Relaxed structures: P6/mmm NbB2(0001) on C2/m As2Te3(100)

10 cells of NbB2(0001) on 2 of As2Te3(100), with [5-4-10] along [010]; the film is strained by +1.4% and −4.3% in the plane and +1.6% along its normal. The learned potential PET-MAD placed the film on the substrate, for up to three pairs of terminations. DFT then relaxed up to 6 Å on each side of the interface, with the rest of the substrate held and the rest of the film rigid, and the same atoms of each slab alone.

The interface (32 As, 80 B, 40 Nb and 48 Te atoms), relaxed in r2SCAN+rVV10:
200
Lattice="-8.0433 0 0 -4.0217 -10.0225 0 0 0 56" pbc="T T F"
Te -6.034 -4.893 6.978
Te -2.013 -4.893 6.978
As -8.044 -3.519 8.178
As -4.022 -3.519 8.178
Te -8.052 -8.195 8.392
Te -4.03 -8.195 8.392
As -10.063 -6.538 9.518
As -6.042 -6.538 9.518
Te -6.039 -1.243 9.826
Te -2.018 -1.243 9.826
Te -8.046 -4.66 10.542
Te -4.024 -4.66 10.542
As -8.053 -9.417 10.854
As -4.031 -9.417 10.854
Te -10.061 -7.757 11.973
Te -6.039 -7.757 11.973
As -6.033 -2.468 12.149
As -2.011 -2.468 12.149
Te -8.043 -1.063 13.356
Te -4.022 -1.063 13.356
Te -8.043 -5.408 14.347
Te -4.022 -5.408 14.347
As -6.032 -4.003 15.554
As -2.011 -4.003 15.554
Te -10.054 -8.725 15.73
Te -6.032 -8.725 15.73
As -8.043 -7.074 16.839
As -4.022 -7.074 16.839
Te -8.043 -1.841 17.109
Te -4.022 -1.841 17.109
Te -10.054 -5.222 17.897
Te -6.033 -5.222 17.897
As -10.054 -10.011 18.166
As -6.032 -10.011 18.166
Te -8.043 -8.36 19.276
Te -4.022 -8.36 19.276
As -8.043 -3.06 19.451
As -4.022 -3.06 19.451
Te -6.032 -1.655 20.658
Te -2.011 -1.655 20.658
Te -10.054 -6 21.65
Te -6.032 -6 21.65
As -8.043 -4.595 22.857
As -4.022 -4.595 22.857
Te -8.043 -9.317 23.033
Te -4.022 -9.317 23.033
As -10.054 -7.666 24.142
As -6.032 -7.666 24.142
Te -6.032 -2.433 24.412
Te -2.011 -2.433 24.412
Te -8.043 -5.814 25.199
Te -4.022 -5.814 25.199
As -8.043 -0.581 25.469
As -4.022 -0.581 25.469
Te -10.054 -8.952 26.578
Te -6.032 -8.952 26.578
As -6.033 -3.652 26.754
As -2.011 -3.652 26.754
Te -8.043 -2.247 27.961
Te -4.022 -2.247 27.961
Te -8.043 -6.591 28.953
Te -4.022 -6.591 28.953
Te -9.989 -9.901 29.997
As -6.028 -5.173 29.966
Te -2.014 -0.028 30.007
As -2.417 -5.025 30.454
As -3.97 -8.682 31.243
As -8.081 -7.895 31.258
Te -4.028 -3.351 31.867
Te -8.041 -2.733 32.139
As -2.267 -1.417 32.23
Te -6.128 -6.241 32.368
Te -10.109 -6.577 32.529
As -6.683 -0.532 32.455
Te -7.746 -9.516 35.222
Te -4.162 -8.956 35.234
Te -2.042 -3.558 35.252
Te -5.619 -2.467 35.253
As -8.187 -6.354 35.446
As -4.805 -5.799 35.455
Nb -4.042 -4.101 37.344
Nb -6.046 -9.13 37.414
Nb -8.831 -8.08 37.419
Nb -3.657 -7.115 37.424
Nb -4.449 -1.065 37.405
Nb -6.459 -6.084 37.452
Nb -9.285 -5.113 37.457
Nb -6.881 -3.098 37.517
Nb -1.616 -2.096 37.487
Nb -7.242 -0.117 37.465
B -9.524 -9.787 39.021
B -7.793 -9.437 39.033
B -4.294 -8.775 39.029
B -10.602 -8.458 39.007
B -7.12 -7.772 39.02
B -5.375 -7.448 39.017
B -9.95 -6.772 39.024
B -8.211 -6.449 39.049
B -4.704 -5.765 39.022
B -2.979 -5.432 39.02
B -7.546 -4.776 39.045
B -5.79 -4.439 39.028
B -2.316 -3.754 39.028
B -5.117 -2.776 39.023
B -3.376 -2.413 39.004
B -6.175 -1.448 39.049
B -2.696 -0.736 39.027
B -0.948 -0.409 39.031
B -8.626 -3.442 39.053
B -7.929 -1.754 39.054
Nb -6.049 -9.11 40.729
Nb -8.872 -8.11 40.737
Nb -3.645 -7.112 40.725
Nb -6.448 -6.104 40.708
Nb -9.279 -5.1 40.741
Nb -4.05 -4.102 40.733
Nb -6.868 -3.107 40.744
Nb -1.636 -2.088 40.727
Nb -4.436 -1.089 40.736
Nb -7.249 -0.092 40.74
B -9.538 -9.781 42.398
B -7.799 -9.444 42.398
B -4.31 -8.778 42.398
B -10.615 -8.442 42.398
B -7.125 -7.776 42.398
B -5.386 -7.439 42.398
B -9.94 -6.774 42.398
B -8.202 -6.437 42.398
B -4.712 -5.772 42.398
B -2.974 -5.435 42.398
B -7.527 -4.769 42.398
B -5.789 -4.433 42.398
B -2.299 -3.767 42.398
B -8.604 -3.43 42.398
B -5.114 -2.765 42.398
B -3.376 -2.428 42.398
B -7.929 -1.763 42.398
B -6.191 -1.426 42.398
B -2.701 -0.76 42.398
B -0.963 -0.424 42.398
Nb -6.055 -9.111 44.084
Nb -8.87 -8.109 44.084
Nb -3.642 -7.107 44.084
Nb -6.457 -6.105 44.084
Nb -9.272 -5.102 44.084
Nb -4.044 -4.1 44.084
Nb -6.859 -3.098 44.084
Nb -1.631 -2.096 44.084
Nb -4.446 -1.093 44.084
Nb -7.261 -0.091 44.084
B -9.539 -9.783 45.761
B -7.8 -9.447 45.761
B -4.311 -8.78 45.761
B -10.615 -8.445 45.761
B -7.126 -7.778 45.761
B -5.387 -7.442 45.761
B -9.941 -6.776 45.761
B -8.202 -6.44 45.761
B -4.713 -5.774 45.761
B -2.974 -5.438 45.761
B -7.528 -4.771 45.761
B -5.789 -4.436 45.761
B -2.3 -3.769 45.761
B -8.604 -3.433 45.761
B -5.115 -2.767 45.761
B -3.376 -2.431 45.761
B -7.93 -1.764 45.761
B -6.191 -1.429 45.761
B -2.702 -0.762 45.761
B -0.963 -0.427 45.761
Nb -6.057 -9.116 47.45
Nb -8.872 -8.113 47.45
Nb -3.644 -7.111 47.45
Nb -6.459 -6.109 47.45
Nb -9.274 -5.106 47.45
Nb -4.046 -4.104 47.45
Nb -6.861 -3.102 47.45
Nb -1.633 -2.1 47.45
Nb -4.448 -1.097 47.45
Nb -7.263 -0.095 47.45
B -9.54 -9.783 49.111
B -7.799 -9.452 49.108
B -4.312 -8.78 49.111
B -10.615 -8.449 49.108
B -7.127 -7.778 49.111
B -5.386 -7.447 49.108
B -9.942 -6.776 49.111
B -8.201 -6.445 49.108
B -4.714 -5.774 49.111
B -2.973 -5.443 49.108
B -7.529 -4.771 49.111
B -5.788 -4.44 49.108
B -2.301 -3.769 49.111
B -8.604 -3.438 49.108
B -5.116 -2.767 49.111
B -3.375 -2.436 49.108
B -7.932 -1.765 49.111
B -6.191 -1.434 49.108
B -2.703 -0.762 49.111
B -0.963 -0.431 49.108

The strained slab of P6/mmm NbB2(0001) alone (80 B and 40 Nb atoms), relaxed in r2SCAN+rVV10:
120
Lattice="-8.0433 0 0 -4.0217 -10.0225 0 0 0 25.6" pbc="T T F"
Nb -6.066 -9.102 7.009
Nb -8.881 -8.1 7.009
Nb -3.653 -7.098 7.009
Nb -6.468 -6.096 7.009
Nb -9.283 -5.093 7.009
Nb -4.055 -4.091 7.009
Nb -6.87 -3.089 7.009
Nb -1.642 -2.087 7.009
Nb -4.457 -1.084 7.009
Nb -7.272 -0.082 7.009
B -9.548 -9.767 8.528
B -7.812 -9.44 8.528
B -4.32 -8.765 8.528
B -10.627 -8.437 8.528
B -7.135 -7.763 8.528
B -5.399 -7.435 8.528
B -9.95 -6.761 8.528
B -8.214 -6.433 8.528
B -4.722 -5.758 8.528
B -2.986 -5.431 8.528
B -7.537 -4.756 8.528
B -5.801 -4.428 8.528
B -2.309 -3.754 8.528
B -8.616 -3.426 8.528
B -5.124 -2.752 8.528
B -3.388 -2.424 8.528
B -7.94 -1.749 8.528
B -6.203 -1.422 8.528
B -2.711 -0.747 8.528
B -0.975 -0.419 8.528
Nb -6.066 -9.102 10.225
Nb -8.881 -8.1 10.225
Nb -3.653 -7.098 10.225
Nb -6.468 -6.096 10.225
Nb -9.283 -5.093 10.225
Nb -4.055 -4.091 10.225
Nb -6.87 -3.089 10.225
Nb -1.642 -2.087 10.225
Nb -4.457 -1.084 10.225
Nb -7.272 -0.082 10.225
B -9.549 -9.772 11.904
B -7.811 -9.435 11.904
B -4.321 -8.77 11.904
B -10.626 -8.433 11.904
B -7.136 -7.767 11.904
B -5.398 -7.431 11.904
B -9.951 -6.765 11.904
B -8.213 -6.428 11.904
B -4.723 -5.763 11.904
B -2.985 -5.426 11.904
B -7.538 -4.761 11.904
B -5.8 -4.424 11.904
B -2.31 -3.758 11.904
B -8.615 -3.422 11.904
B -5.125 -2.756 11.904
B -3.387 -2.419 11.904
B -7.94 -1.754 11.904
B -6.202 -1.417 11.904
B -2.712 -0.752 11.904
B -0.974 -0.415 11.904
Nb -6.066 -9.102 13.59
Nb -8.881 -8.1 13.59
Nb -3.653 -7.098 13.59
Nb -6.468 -6.096 13.59
Nb -9.283 -5.093 13.59
Nb -4.055 -4.091 13.59
Nb -6.87 -3.089 13.59
Nb -1.642 -2.087 13.59
Nb -4.457 -1.084 13.59
Nb -7.272 -0.082 13.59
B -9.55 -9.774 15.267
B -7.811 -9.438 15.268
B -4.322 -8.771 15.267
B -10.626 -8.436 15.268
B -7.137 -7.769 15.267
B -5.398 -7.434 15.268
B -9.953 -6.767 15.267
B -8.213 -6.431 15.268
B -4.724 -5.765 15.267
B -2.985 -5.429 15.268
B -7.539 -4.762 15.267
B -5.8 -4.427 15.268
B -2.311 -3.76 15.267
B -8.615 -3.425 15.268
B -5.127 -2.758 15.267
B -3.387 -2.422 15.268
B -7.942 -1.756 15.267
B -6.202 -1.42 15.268
B -2.713 -0.753 15.267
B -0.974 -0.418 15.268
Nb -6.068 -9.107 16.957
Nb -8.883 -8.104 16.957
Nb -3.655 -7.102 16.957
Nb -6.471 -6.1 16.957
Nb -9.286 -5.098 16.957
Nb -4.058 -4.095 16.957
Nb -6.873 -3.093 16.957
Nb -1.645 -2.091 16.957
Nb -4.46 -1.089 16.957
Nb -7.275 -0.086 16.957
B -9.552 -9.774 18.617
B -7.811 -9.443 18.614
B -4.324 -8.771 18.617
B -10.626 -8.441 18.614
B -7.139 -7.769 18.617
B -5.398 -7.438 18.614
B -9.954 -6.767 18.617
B -8.213 -6.436 18.614
B -4.726 -5.765 18.617
B -2.985 -5.434 18.614
B -7.541 -4.763 18.617
B -5.8 -4.431 18.614
B -2.313 -3.76 18.617
B -8.615 -3.429 18.614
B -5.128 -2.758 18.617
B -3.387 -2.427 18.614
B -7.943 -1.756 18.617
B -6.202 -1.425 18.614
B -2.715 -0.753 18.617
B -0.974 -0.422 18.614
